Relaxed point defects in AlCuP2Se6 (R3)

Each is one defect in a periodic cell, named by the atoms that it adds and removes. Nearby atoms may have rearranged, and its site needn't be the most stable one. Unless it was free, the lattice is the bulk crystal's, which may come from another functional.

Cu in place of one Se atom (Al5Cu6P10Se29, charge +1), loosely relaxed in r2SCAN+rVV10:
50
Lattice="0 -7.2766 -6.709 9.4526 -5.4574 0 -3.1509 -9.0957 6.709" pbc="T T T"
Se 9.049 -11.454 -5.087
Se 5.165 -8.913 -5.105
Se 2.096 -10.801 -5.046
Se 8.521 -14.58 -4.752
Se 5.306 -12.535 -4.844
Cu 1.842 -6.842 -4.717
P 2.993 -8.808 -4.567
P 6.327 -14.485 -4.404
Al 3.076 -12.593 -3.498
Al -0.217 -7.368 -3.003
Cu 3.016 -5.371 -2.856
Cu 6.162 -11.143 -2.803
Cu -0.069 -10.83 -2.495
P 3.127 -8.988 -2.385
P -0.036 -3.718 -2.336
P 6.213 -14.588 -2.197
Cu 3.13 -16.42 -2.017
Se 7.242 -9.095 -1.892
Se 4.301 -7.19 -1.816
Se 7.167 -16.514 -1.654
Se 4.083 -14.317 -1.66
Se 1.183 -12.736 -1.713
Se 4.013 -10.898 -1.708
Se 0.904 -5.555 -1.563
Se 7.343 -12.806 -1.461
Se 1.054 -8.932 -1.54
Se 5.243 -16.666 1.548
Se 2.336 -14.677 1.551
Se 5.336 -12.62 1.646
Se 2.071 -10.917 1.699
Se -0.949 -9.198 1.69
Se 5.33 -9.041 1.652
Se 2.182 -7.135 1.662
Se -1.146 -5.5 1.654
Se -0.797 -12.984 1.831
P 6.444 -18.383 2.167
P 3.215 -12.734 2.169
P 0.048 -7.28 2.188
Al 3.158 -16.422 3.173
Al 0.111 -10.924 3.244
Al 6.279 -10.877 3.192
P 3.168 -12.795 4.378
P 0.012 -7.255 4.394
Cu 6.347 -14.561 4.482
Se 4.081 -14.74 4.982
Se 1.046 -12.6 5.005
Se -1.923 -11.04 4.953
Se -2.12 -7.048 4.989
Se 4.403 -11.059 5.054
Se 0.833 -9.2 5.117

Cu in place of one Se atom (Al5Cu6P10Se29, charge -1), relaxed in r2SCAN+rVV10:
50
Lattice="0 -7.2766 -6.709 9.4526 -5.4574 0 -3.1509 -9.0957 6.709" pbc="T T T"
Se 2.205 -11.018 -5.054
Se 8.473 -10.967 -5.077
Se 5.327 -8.978 -5.053
Se 1.972 -7.352 -5.056
Se 8.327 -14.615 -4.98
Se 5.127 -12.839 -5.024
P 3.214 -9.159 -4.504
P 6.213 -14.61 -4.295
Al -0.076 -7.424 -3.654
Al 3.18 -12.785 -3.473
P 3.221 -9.168 -2.294
P 6.27 -14.421 -2.097
Cu -0.11 -10.908 -2.078
P 0.085 -3.639 -2.089
Cu 6.56 -10.917 -1.982
Cu 0.982 -5.649 -1.878
Se 4.161 -7.202 -1.826
Se 4.035 -14.426 -1.719
Se 1.206 -12.783 -1.718
Se 4.257 -11.094 -1.709
Se 1.116 -8.97 -1.673
Se 7.055 -16.491 -1.649
Se -2.113 -14.28 -1.623
Se 8.421 -12.325 -1.584
Se 7.365 -8.745 -1.568
Se 2.043 -7.115 1.565
Se 5.186 -16.426 1.743
Se 2.139 -14.644 1.748
Se 1.951 -10.929 1.721
Se -1.03 -9.18 1.662
Se 5.225 -9.191 1.734
Se -1.242 -5.476 1.699
Se 5.232 -12.71 1.768
Se -1.011 -12.776 1.893
P -0.062 -7.27 2.168
P 3.11 -12.702 2.297
P 6.25 -18.23 2.411
Cu -0.02 -14.746 3.124
Al 3.176 -16.387 3.311
Al -0.04 -10.886 3.309
Al 6.242 -10.881 3.275
Cu 3.098 -9.185 4.368
P -0.018 -7.262 4.38
Cu 6.227 -14.431 4.528
P 3.061 -12.711 4.507
Se -1.939 -10.833 5.023
Se 0.857 -9.2 5.04
Se 3.989 -14.641 5.103
Se 0.95 -12.569 5.064
Se 4.354 -10.998 5.099

Cu in place of one Se atom (Al5Cu6P10Se29, charge -3), relaxed in r2SCAN+rVV10:
50
Lattice="0 -7.2766 -6.709 9.4526 -5.4574 0 -3.1509 -9.0957 6.709" pbc="T T T"
Se 8.494 -14.359 -5.112
Se 8.468 -10.837 -5.089
Se 2.157 -11.081 -4.945
Se 5.509 -9.523 -4.669
P 3.221 -9.132 -4.634
Cu 2.377 -7.098 -4.599
Al 0.213 -7.176 -3.651
Al 3.182 -12.72 -3.432
Cu 3.228 -5.567 -2.674
Cu 6.195 -10.784 -2.563
P 6.385 -14.475 -2.4
P 3.109 -9.154 -2.381
P -0.001 -3.59 -2.257
P 0.027 -14.583 -2.179
Cu 0.061 -10.985 -2.095
Se 7.567 -12.667 -1.884
Se 7.214 -16.415 -1.662
Se 4.256 -14.365 -1.717
Se 1.011 -5.446 -1.676
Se -2.116 -14.327 -1.6
Se 4.008 -11.061 -1.621
Se 1.042 -8.933 -1.61
Se 7.368 -8.874 -1.576
Se 1.295 -12.88 -1.521
Se 4.328 -7.493 -1.545
Se -1.132 -12.457 1.614
Se 5.084 -5.561 1.58
Se 5.045 -16.225 1.745
Se 5.439 -12.49 1.678
Se 2.017 -10.828 1.663
Se 5.38 -9.2 1.666
Se -0.993 -9.083 1.74
Se 2.172 -7.256 1.808
Se -0.986 -5.367 1.84
Se 1.281 -15.053 1.886
P 3.21 -12.762 1.866
P 6.354 -7.274 2.097
P 6.207 -18.043 2.224
P 0.047 -7.245 2.32
Al 2.877 -16.457 3.122
Al 0.064 -10.905 3.197
Al 6.358 -10.865 3.252
P 3.164 -12.735 4.086
Cu 3.175 -9.102 4.368
Cu 6.274 -14.533 4.529
Se 3.962 -14.665 4.85
Se 1.081 -12.571 4.882
Se 4.377 -11.036 4.941
Se -1.865 -10.939 5.028
Se 0.928 -9.261 5.093

Cu in place of one Se atom (Al5Cu6P10Se29, charge -2, atomic moments summing to 0.6 μB), relaxed in r2SCAN+rVV10:
50
Lattice="0 -7.2766 -6.709 9.4526 -5.4574 0 -3.1509 -9.0957 6.709" pbc="T T T"
Se 8.509 -14.378 -5.082
Se 5.116 -12.811 -5.108
Se 8.569 -10.927 -5.114
Se 2.161 -11.065 -4.942
Se 5.435 -9.472 -4.693
Cu 2.396 -7.08 -4.563
P 3.182 -9.141 -4.532
Al 0.117 -7.213 -3.511
Al 3.182 -12.735 -3.422
Cu 3.219 -5.532 -2.723
Cu 6.177 -10.774 -2.6
P 6.367 -14.494 -2.369
P 3.123 -9.159 -2.301
P 0 -3.595 -2.303
P 0.029 -14.584 -2.183
Cu 0.046 -10.993 -2.085
Se 7.521 -12.664 -1.837
Se 4.236 -14.386 -1.713
Se 1.02 -5.478 -1.723
Se 7.204 -16.424 -1.635
Se -2.115 -14.336 -1.608
Se 4.013 -11.07 -1.587
Se 1.016 -8.92 -1.625
Se 7.375 -8.889 -1.606
Se 1.296 -12.879 -1.52
Se 4.33 -7.474 -1.523
Se -1.11 -12.452 1.583
Se 5.025 -16.286 1.7
Se 5.449 -12.479 1.663
Se 2.049 -10.778 1.678
Se 5.425 -9.178 1.654
Se -0.997 -9.072 1.737
P 3.223 -12.728 1.843
Se 2.176 -7.235 1.79
Se -0.979 -5.361 1.846
Se 1.279 -15.021 1.879
P 6.362 -7.257 2.13
P 6.234 -18.069 2.181
P 0.051 -7.238 2.317
Al 2.876 -16.426 3.131
Al 0.075 -10.887 3.181
Al 6.361 -10.87 3.259
P 3.171 -12.735 4.063
Cu 3.157 -9.127 4.32
Cu 6.286 -14.541 4.499
Se 3.971 -14.671 4.818
Se 1.086 -12.569 4.865
Se 4.374 -11.045 4.942
Se -1.869 -10.959 5.007
Se 0.922 -9.258 5.099

Al in place of one Cu atom (Al6Cu4P10Se30, charge +2), loosely relaxed in r2SCAN+rVV10:
50
Lattice="0 -7.2766 -6.709 9.4526 -5.4574 0 -3.1509 -9.0957 6.709" pbc="T T T"
Se 2.177 -10.939 -5.053
Se 8.432 -14.521 -5.012
Se 5.167 -12.73 -5.02
Se 8.431 -11.016 -4.989
Se 5.331 -9.03 -5.018
Se 2.033 -7.217 -4.965
P 3.214 -9.112 -4.479
Al 3.155 -12.745 -3.496
Al -0.076 -7.343 -3.446
P 6.299 -14.563 -2.274
P 3.138 -9.087 -2.282
P 0.03 -3.623 -2.276
Cu 3.168 -16.362 -2.139
Cu -0.016 -10.933 -2.131
Cu 6.312 -10.927 -2.147
Se 4.283 -7.226 -1.77
Se 1.073 -5.532 -1.762
Se 7.157 -16.516 -1.656
Se 1.261 -12.822 -1.671
Se 4.177 -14.315 -1.637
Se 7.554 -12.828 -1.621
Se 4.041 -10.996 -1.625
Se 1.011 -8.892 -1.649
Se 7.373 -8.92 -1.582
Se 5.249 -12.693 1.636
Se -1.147 -5.475 1.648
Se 5.228 -16.381 1.677
Se 2.116 -14.647 1.738
Se -0.99 -12.712 1.733
Se 1.971 -10.902 1.662
Se -1.025 -9.152 1.697
Se 5.288 -9.146 1.683
Se 2.129 -7.18 1.654
P 6.253 -18.228 2.235
P 3.145 -12.67 2.201
P 0.004 -7.268 2.195
P 6.294 -7.266 2.225
Al 6.305 -10.913 3.181
Al 3.227 -16.436 3.269
Al 0.011 -14.551 3.314
Al 0.018 -10.823 3.251
P 3.152 -12.756 4.396
P -0.002 -7.272 4.404
Cu 6.323 -14.538 4.568
Se 0.978 -12.699 4.93
Se 4.054 -14.684 5.034
Se -1.885 -10.973 5.046
Se -2.125 -7.036 5.045
Se 4.37 -11.016 5.053
Se 0.89 -9.208 5.072

Al in place of one Cu atom (Al6Cu4P10Se30, charge +1, atomic moments summing to 0.6 μB), loosely relaxed in r2SCAN+rVV10:
50
Lattice="0 -7.2766 -6.709 9.4526 -5.4574 0 -3.1509 -9.0957 6.709" pbc="T T T"
Se 8.442 -14.507 -5.028
Se 5.166 -12.72 -5.029
Se 8.405 -11.014 -5.047
Se 2.165 -10.942 -5.041
Se 5.325 -9.004 -5.022
Se 2.031 -7.227 -4.985
P 3.214 -9.117 -4.479
Al 3.165 -12.749 -3.496
Al -0.1 -7.31 -3.478
P 6.324 -14.568 -2.299
P 3.143 -9.079 -2.282
P -0.01 -3.622 -2.335
Cu 0.072 -10.936 -2.17
Cu 3.208 -16.383 -2.077
Cu 6.295 -10.938 -2.145
Se 4.274 -7.219 -1.777
Se 0.97 -5.572 -1.817
Se 7.255 -16.482 -1.694
Se 4.205 -14.311 -1.651
Se 1.295 -12.848 -1.662
Se 1.023 -8.876 -1.658
Se 7.552 -12.826 -1.644
Se 4.031 -10.997 -1.617
Se 7.347 -8.926 -1.619
Se 5.198 -16.369 1.64
Se 5.327 -9.138 1.631
Se -1.038 -12.718 1.664
Se 5.211 -12.7 1.719
Se -1.005 -9.17 1.726
Se 2.151 -7.188 1.654
Se -1.113 -5.494 1.657
Se 2.128 -14.587 1.801
Se 1.978 -10.915 1.755
P 6.223 -18.22 2.175
P 0.031 -7.294 2.214
P 6.303 -7.259 2.198
P 3.143 -12.644 2.437
Al 6.325 -10.913 3.154
Al 3.22 -16.378 3.272
Al -0.025 -14.565 3.29
Al 0.007 -10.905 3.286
P 0.034 -7.313 4.424
Cu 6.289 -14.487 4.504
P 3.13 -12.689 4.668
Se 0.725 -12.822 4.857
Se 4.045 -14.717 5.05
Se -1.965 -10.951 4.998
Se 4.597 -10.926 4.998
Se -2.086 -7.041 5.044
Se 0.929 -9.252 5.087

Al in place of one P atom (Al6Cu5P9Se30, charge -2), loosely relaxed in r2SCAN+rVV10:
50
Lattice="0 -7.2766 -6.709 9.4526 -5.4574 0 -3.1509 -9.0957 6.709" pbc="T T T"
Se 8.426 -14.494 -4.99
Se 5.149 -12.759 -4.973
Se 2.19 -10.972 -5.047
Se 5.286 -9.008 -5.027
Se 2 -7.252 -5.002
Se 8.423 -10.975 -4.95
P 3.152 -9.074 -4.507
P 6.29 -14.568 -4.448
Al -0.006 -7.291 -3.47
Al 3.069 -12.753 -3.448
Cu 6.394 -10.907 -2.257
P 3.179 -9.108 -2.303
Cu 3.12 -5.527 -2.267
P 0.008 -3.612 -2.271
P 6.298 -14.574 -2.241
Al -0.005 -14.543 -2.162
Cu 3.128 -16.342 -2.084
Cu -0.002 -10.892 -1.993
Se 4.132 -10.998 -1.7
Se 4.414 -7.368 -1.684
Se 7.174 -16.515 -1.615
Se -2.24 -14.299 -1.587
Se 4.166 -14.324 -1.62
Se 7.567 -12.83 -1.644
Se 1.359 -12.729 -1.627
Se 7.343 -8.862 -1.639
Se 1.059 -8.846 -1.645
Se 0.868 -5.568 -1.646
Se -0.889 -9.211 1.599
Se 2.134 -7.091 1.592
Se -1.242 -5.515 1.607
Se 5.16 -16.386 1.677
Se 2.183 -14.652 1.658
Se 5.279 -12.654 1.661
Se -1.017 -12.643 1.712
Se 1.982 -10.944 1.655
Se 5.308 -9.184 1.758
P 6.313 -18.18 2.232
P 3.149 -12.738 2.182
P 0.002 -7.263 2.233
Al 3.163 -16.372 3.211
Al 6.347 -11.009 3.28
Al 0.043 -10.823 3.268
P 3.114 -12.74 4.386
Cu 6.277 -14.56 4.7
Se 3.988 -14.686 5.035
Se 0.993 -12.611 5.001
Se 4.324 -11.003 5.022
Se -1.881 -10.982 5.058
Se 0.875 -9.334 5.107

Al in place of one P atom (Al6Cu5P9Se30, charge -4), relaxed in r2SCAN+rVV10:
50
Lattice="0 -7.2766 -6.709 9.4526 -5.4574 0 -3.1509 -9.0957 6.709" pbc="T T T"
Se 8.308 -14.348 -5.181
Se 8.478 -11.053 -4.96
Se 2.263 -10.884 -4.977
Se 5.22 -12.598 -4.89
Se 5.221 -8.942 -4.879
Se 1.958 -7.312 -4.894
P 3.131 -9.023 -4.129
Al 3.088 -12.715 -3.505
Al -0.028 -7.433 -3.404
Cu -0.171 -11.427 -2.987
P 6.271 -14.571 -2.281
P 0.018 -3.746 -2.218
Cu 3.102 -16.383 -2.131
Cu 6.193 -10.871 -2.07
Se 0.591 -9.37 -1.992
Cu 3.232 -5.501 -1.989
P 2.94 -8.98 -1.872
Se 4.142 -14.341 -1.66
Se 4.805 -7.171 -1.665
Se 7.098 -16.53 -1.643
Se 1.237 -12.842 -1.623
Se 7.455 -12.784 -1.647
Se 3.912 -11.051 -1.64
Se 7.342 -8.88 -1.632
Se 0.966 -5.71 -1.596
Se 2.275 -14.596 1.586
Se 5.287 -12.516 1.581
Se 2.27 -7.127 1.6
Se 5.161 -16.516 1.654
Se 1.968 -10.856 1.658
Se 5.176 -9.064 1.742
Se -1.16 -5.221 1.73
Se -0.983 -12.793 1.776
Se -1.183 -9.259 1.758
Al 0.013 -7.24 2.032
P 3.159 -12.653 2.133
P 6.24 -7.209 2.214
P 6.335 -18.286 2.281
Al 3.213 -16.299 3.249
Al -0.034 -10.906 3.212
Al 6.336 -10.835 3.184
Cu 6.741 -14.448 3.721
P 3.23 -12.762 4.34
P 0.02 -7.272 4.366
Se 4.477 -14.54 4.754
Se 1.093 -12.517 5.028
Se -1.942 -11.035 5.027
Se 4.412 -10.993 4.984
Se 0.831 -9.253 5.09
Se -2.097 -7.065 5.057

Al in place of one Se atom (Al6Cu5P10Se29, charge +1), loosely relaxed in r2SCAN+rVV10:
50
Lattice="0 -7.2766 -6.709 9.4526 -5.4574 0 -3.1509 -9.0957 6.709" pbc="T T T"
Se 5.063 -12.73 -5.069
Se 5.268 -8.997 -5.06
Se 8.432 -11.012 -4.988
Se 2.056 -10.911 -4.965
Se 1.969 -7.218 -4.988
P 3.17 -9.053 -4.491
Al -0.156 -7.496 -3.699
Al 3.11 -12.69 -3.444
P 6.286 -14.535 -2.349
P 3.136 -9.026 -2.279
Cu 3.133 -16.36 -2.107
Cu 6.234 -10.869 -2.09
P 0.013 -3.879 -2.1
Cu 0.006 -10.836 -2.026
Se 7.537 -12.769 -1.764
Se 7.162 -16.469 -1.711
Se 4.172 -14.302 -1.677
Se 1.215 -12.805 -1.67
Se 7.289 -8.839 -1.678
Se 0.966 -8.713 -1.709
Se 4.365 -7.302 -1.696
Se 3.956 -10.995 -1.634
Al 2.368 -5.563 -0.662
Se 8.317 -7.313 1.522
Se 2.26 -14.67 1.614
Se 5.267 -12.644 1.621
Se 5.204 -9.178 1.648
Se -1.144 -5.479 1.607
Se 5.205 -16.462 1.7
Se -1.08 -12.634 1.697
Se 1.908 -10.94 1.681
Se -1.028 -9.179 1.669
Se 2.121 -7.217 1.716
P 6.197 -7.294 2.143
P 3.151 -12.688 2.183
P -0.056 -7.293 2.185
P 6.261 -18.257 2.409
Cu 0.151 -14.442 2.716
Al 3.253 -16.387 3.225
Al 6.273 -10.909 3.159
Al -0.086 -10.927 3.288
P 3.14 -12.734 4.387
P -0.039 -7.278 4.397
Cu 6.312 -14.588 4.57
Se 0.957 -12.733 4.897
Se 4.033 -14.653 5.033
Se 4.389 -10.995 5.031
Se -2.17 -7.042 5.003
Se -1.947 -11.057 5.063
Se 0.85 -9.212 5.063

Al in place of one Se atom (Al6Cu5P10Se29, charge +3), loosely relaxed in r2SCAN+rVV10:
50
Lattice="0 -7.2766 -6.709 9.4526 -5.4574 0 -3.1509 -9.0957 6.709" pbc="T T T"
Al 0.976 -8.018 -6.048
Se 2.203 -11.042 -5.173
Se 5.197 -8.882 -5.22
Se 5.188 -12.621 -5.053
Se 9.082 -11.456 -4.979
P 3.017 -9.011 -4.829
Se 8.657 -14.663 -4.713
Al 3.127 -12.724 -3.472
Cu -0.071 -11.076 -3.096
Al -0.205 -7.298 -2.911
P 3.048 -8.952 -2.588
Cu 2.938 -5.211 -2.627
P 6.212 -14.575 -2.319
P 0.031 -14.507 -2.218
Cu 6.213 -10.935 -2.239
P -0.13 -3.748 -2.165
Cu 3.152 -16.388 -2.052
Se 4.204 -7.166 -1.961
Se 3.942 -10.859 -1.832
Se 7.236 -16.43 -1.722
Se 4.106 -14.295 -1.653
Se 1.181 -12.683 -1.699
Se 1.022 -9.067 -1.73
Se 7.182 -8.899 -1.704
Se -2.08 -14.242 -1.545
Se 7.323 -12.819 -1.474
Se 0.874 -5.557 -1.404
Se 5.259 -16.629 1.638
Se 2.35 -14.588 1.569
Se 5.307 -9.101 1.615
Se 5.41 -12.652 1.746
Se 2.228 -10.823 1.678
Se 2.129 -7.22 1.71
Se -0.986 -9.19 1.781
Se -1.097 -5.428 1.79
Se -0.759 -12.874 2.011
P 3.279 -12.685 2.209
P 6.206 -7.199 2.168
P 6.497 -18.294 2.315
P 0.02 -7.3 2.285
Al 3.114 -16.359 3.151
Al 0.302 -10.818 3.195
Al 6.263 -10.848 3.25
P 3.194 -12.717 4.424
Cu 6.336 -14.487 4.897
Se 4.007 -14.687 5.05
Se 1.078 -12.485 5.046
Se -1.93 -10.997 5.111
Se 4.449 -10.997 5.104
Se 0.865 -9.188 5.165

Al in place of one Se atom (Al6Cu5P10Se29, charge +2, atomic moments summing to 0.5 μB), loosely relaxed in r2SCAN+rVV10:
50
Lattice="0 -7.2766 -6.709 9.4526 -5.4574 0 -3.1509 -9.0957 6.709" pbc="T T T"
Se 1.867 -7.344 -5.153
Se 5.049 -12.689 -5.065
Se 2.096 -10.973 -5.012
Se 8.458 -11.028 -5.04
Se 5.305 -9 -5.03
P 3.192 -9.059 -4.522
Al -0.194 -7.502 -3.711
Al 3.069 -12.702 -3.376
P 6.251 -14.533 -2.376
P 3.087 -9.007 -2.296
Cu 3.122 -16.374 -2.062
Cu 6.192 -10.85 -2.084
P 0.063 -3.918 -2.139
Cu -0.026 -10.811 -2.036
Se 7.494 -12.758 -1.813
Se 7.131 -16.46 -1.736
Se 4.151 -14.307 -1.671
Se 1.18 -12.777 -1.664
Se 7.354 -8.887 -1.661
Se 0.928 -8.687 -1.732
Se 4.354 -7.296 -1.713
Se 3.919 -10.97 -1.628
Al 3.153 -5.484 -0.123
Se 8.289 -7.329 1.496
Se 5.167 -9.211 1.632
Se -1.188 -5.447 1.582
Se 5.22 -16.456 1.709
Se 2.282 -14.701 1.659
Se 5.207 -12.667 1.67
Se -1.07 -12.567 1.66
Se 1.886 -10.934 1.735
Se -1.041 -9.145 1.654
Se 2.126 -7.219 1.723
Cu 0.004 -14.578 2.054
P 6.186 -7.354 2.107
P -0.093 -7.248 2.158
P 3.097 -12.687 2.262
P 6.269 -18.266 2.38
Al 6.253 -10.946 3.178
Al 3.293 -16.399 3.267
Al -0.119 -10.884 3.29
P -0.054 -7.255 4.375
P 3.121 -12.735 4.477
Cu 6.301 -14.594 4.589
Se -1.955 -11.076 5.048
Se 0.83 -9.186 5.043
Se -2.176 -7.049 5.013
Se 4.026 -14.669 5.084
Se 0.995 -12.563 5.11
Se 4.401 -10.993 5.057

P in place of one Cu atom (Al5Cu4P11Se30, charge +2), relaxed in r2SCAN+rVV10:
50
Lattice="0 -7.2766 -6.709 9.4526 -5.4574 0 -3.1509 -9.0957 6.709" pbc="T T T"
Se 2.181 -10.949 -5.053
Se 8.433 -14.509 -4.999
Se 5.164 -12.733 -5.01
Se 8.444 -11.026 -5.008
Se 5.332 -9.022 -5.029
Se 2 -7.248 -4.991
P 3.22 -9.124 -4.481
Al 3.151 -12.752 -3.491
Al -0.085 -7.327 -3.424
P 6.296 -14.566 -2.265
P 3.138 -9.096 -2.285
P 0.02 -3.633 -2.286
Cu 3.167 -16.365 -2.118
Cu -0.014 -10.935 -2.1
Cu 6.306 -10.933 -2.111
Se 4.306 -7.265 -1.765
Se 1.264 -12.826 -1.661
Se 1.001 -5.554 -1.737
Se 7.16 -16.514 -1.64
Se 4.173 -14.317 -1.633
Se 7.55 -12.835 -1.604
Se 4.033 -11.008 -1.621
Se 1.015 -8.892 -1.642
Se 7.365 -8.917 -1.587
Se 5.256 -12.684 1.627
Se 1.97 -10.894 1.646
Se 5.228 -16.382 1.664
Se 2.155 -14.651 1.702
Se -1.003 -12.66 1.685
Se -1.015 -9.147 1.702
Se 5.286 -9.143 1.686
Se 2.132 -7.176 1.65
Se -1.141 -5.464 1.666
P 6.248 -18.231 2.226
P 3.151 -12.654 2.192
P 0.01 -7.261 2.201
P 6.294 -7.267 2.233
Al 6.309 -10.91 3.186
Al 3.232 -16.436 3.267
P 0.003 -14.569 3.254
Al 0.028 -10.83 3.253
P 3.154 -12.739 4.389
P 0 -7.273 4.409
Cu 6.322 -14.548 4.578
Se 1.004 -12.635 4.946
Se 4.047 -14.675 5.026
Se -1.888 -10.987 5.043
Se 4.393 -11.007 5.042
Se -2.124 -7.044 5.046
Se 0.888 -9.211 5.072

P in place of one Cu atom (Al5Cu4P11Se30, charge +1, atomic moments summing to 0.6 μB), loosely relaxed in r2SCAN+rVV10:
50
Lattice="0 -7.2766 -6.709 9.4526 -5.4574 0 -3.1509 -9.0957 6.709" pbc="T T T"
Se 8.421 -14.438 -4.951
Se 5.15 -12.725 -4.967
Se 2.128 -10.988 -5.019
Se 8.473 -11.035 -5.04
Se 5.318 -9.191 -4.982
Se 1.931 -7.346 -5
P 3.202 -9.189 -4.467
P 6.287 -14.52 -4.433
Al 3.144 -12.747 -3.441
Al -0.096 -7.264 -3.351
P 3.124 -9.106 -2.269
P 0.012 -3.663 -2.275
Cu 3.165 -16.387 -2.154
P 6.29 -14.55 -2.221
Cu -0.001 -10.944 -2.042
Cu 6.297 -10.91 -2.041
Se 4.288 -7.275 -1.767
Se 7.169 -16.491 -1.592
Se 4.16 -14.336 -1.598
Se 1.268 -12.843 -1.586
Se 7.541 -12.815 -1.564
Se 4.019 -11.012 -1.581
Se 1.012 -8.883 -1.617
Se 7.338 -8.858 -1.64
Se 0.893 -5.558 -1.641
Se 5.186 -16.426 1.647
Se -1.004 -12.603 1.632
Se 5.398 -12.526 1.62
Se 1.932 -14.867 1.666
Se 2.008 -10.687 1.658
Se -1.046 -9.101 1.745
Se 5.338 -9.126 1.703
Se 2.139 -7.178 1.72
Se -1.063 -5.401 1.773
P 3.221 -12.521 1.947
P 6.269 -18.24 2.222
P 0.015 -7.245 2.271
P 0.14 -14.708 3.036
Al 3.173 -16.47 3.211
Al 6.337 -10.871 3.25
Al 0.061 -10.84 3.226
P 3.178 -12.71 4.152
Cu 6.346 -14.563 4.53
P 0.005 -7.294 4.479
Se 1.062 -12.651 4.805
Se 4.041 -14.644 4.86
Se -1.878 -11.014 5.027
Se 4.393 -11.039 5.002
Se 0.892 -9.241 5.108
Se -2.12 -7.061 5.092

P in place of one Al atom (Al4Cu5P11Se30, charge +2), loosely relaxed in r2SCAN+rVV10:
50
Lattice="0 -7.2766 -6.709 9.4526 -5.4574 0 -3.1509 -9.0957 6.709" pbc="T T T"
Se 5.221 -8.952 -5.086
Se 8.483 -14.455 -5
Se 5.173 -12.693 -5.028
Se 8.47 -11.058 -5.01
Se 2.129 -11.006 -5.025
Se 1.948 -7.279 -5.012
P 3.123 -9.137 -4.483
P 0 -7.287 -3.592
Al 3.143 -12.768 -3.509
P 6.297 -14.573 -2.293
P 3.162 -9.096 -2.278
P -0.011 -3.631 -2.317
Cu 0.01 -10.913 -2.157
Cu 6.304 -10.939 -2.163
Cu 3.135 -5.453 -2.187
Cu 3.159 -16.391 -2.139
Se 7.183 -16.506 -1.672
Se 4.173 -14.335 -1.661
Se 1.258 -12.822 -1.681
Se 7.571 -12.819 -1.705
Se 1.01 -8.87 -1.681
Se 7.322 -8.877 -1.682
Se 4.399 -7.345 -1.679
Se 0.873 -5.595 -1.717
Se 4.024 -11.039 -1.638
Se 5.101 -16.48 1.592
Se 2.192 -14.631 1.626
Se 5.285 -12.631 1.637
Se 5.396 -9.146 1.632
Se 2.133 -7.216 1.645
Se -1.161 -5.482 1.626
Se -0.995 -12.692 1.661
Se 2.007 -10.894 1.661
Se -1.012 -9.172 1.675
P 6.336 -18.197 2.19
P 3.148 -12.712 2.157
P 0 -7.28 2.175
P 6.283 -7.231 2.214
Al 3.14 -16.353 3.202
Al 0.016 -10.914 3.196
Al 6.311 -10.937 3.198
P 3.144 -12.745 4.366
P -0.002 -7.277 4.384
Cu 6.317 -14.561 4.513
Se 4.033 -14.68 5
Se 1.029 -12.522 5.038
Se -1.894 -11.005 5.025
Se 4.405 -11.027 5.022
Se 0.872 -9.206 5.048
Se -2.117 -7.061 5.037

P in place of one Al atom (Al4Cu5P11Se30, charge -2), loosely relaxed in r2SCAN+rVV10:
50
Lattice="0 -7.2766 -6.709 9.4526 -5.4574 0 -3.1509 -9.0957 6.709" pbc="T T T"
Se 5.076 -12.796 -5.089
Se 2.105 -10.923 -5.091
Se 5.273 -8.991 -5.073
Se 2.162 -7.192 -5.084
Se 8.586 -10.942 -4.851
P 3.157 -9.089 -4.513
P 0.215 -7.201 -3.607
Al 3.118 -12.697 -3.531
P 6.288 -14.508 -2.329
Cu 6.338 -11.005 -2.268
Cu -0.03 -10.928 -2.275
P 3.147 -9.132 -2.299
Cu 3.16 -5.41 -2.273
Se 0.907 -5.854 -1.86
Se 1.241 -12.81 -1.752
Se 4.077 -11.092 -1.764
P 0.082 -3.606 -1.753
Se 7.161 -16.471 -1.715
Se 4.176 -14.335 -1.681
Se -2.062 -14.245 -1.673
Se 7.188 -8.923 -1.7
Se 4.357 -7.368 -1.687
Se 7.548 -12.873 -1.641
Se 1.121 -9.062 -1.51
Se 8.194 -7.441 1.432
Se -0.928 -9.146 1.511
Se 2.069 -7.041 1.541
Se 1.987 -11.037 1.622
Se -1.191 -5.4 1.629
Se 2.197 -14.679 1.74
Se 5.188 -16.479 1.825
Se 5.303 -12.752 1.802
Se -1.03 -12.62 1.843
Se 4.969 -9.202 1.86
P -0.049 -7.227 2.097
P 6.213 -7.336 2.156
P 3.149 -12.783 2.274
P 6.371 -18.152 2.665
Al 6.281 -10.902 3.224
Al -0.027 -10.813 3.242
Al 3.183 -16.448 3.296
Cu 3.456 -9.069 3.931
P 0.043 -7.278 4.303
Cu 6.215 -14.367 4.359
P 3.117 -12.747 4.49
Se 1.177 -9.105 4.803
Se -1.751 -10.596 4.937
Se 4.034 -14.659 5.127
Se 0.983 -12.479 5.066
Se 4.378 -11.007 5.077
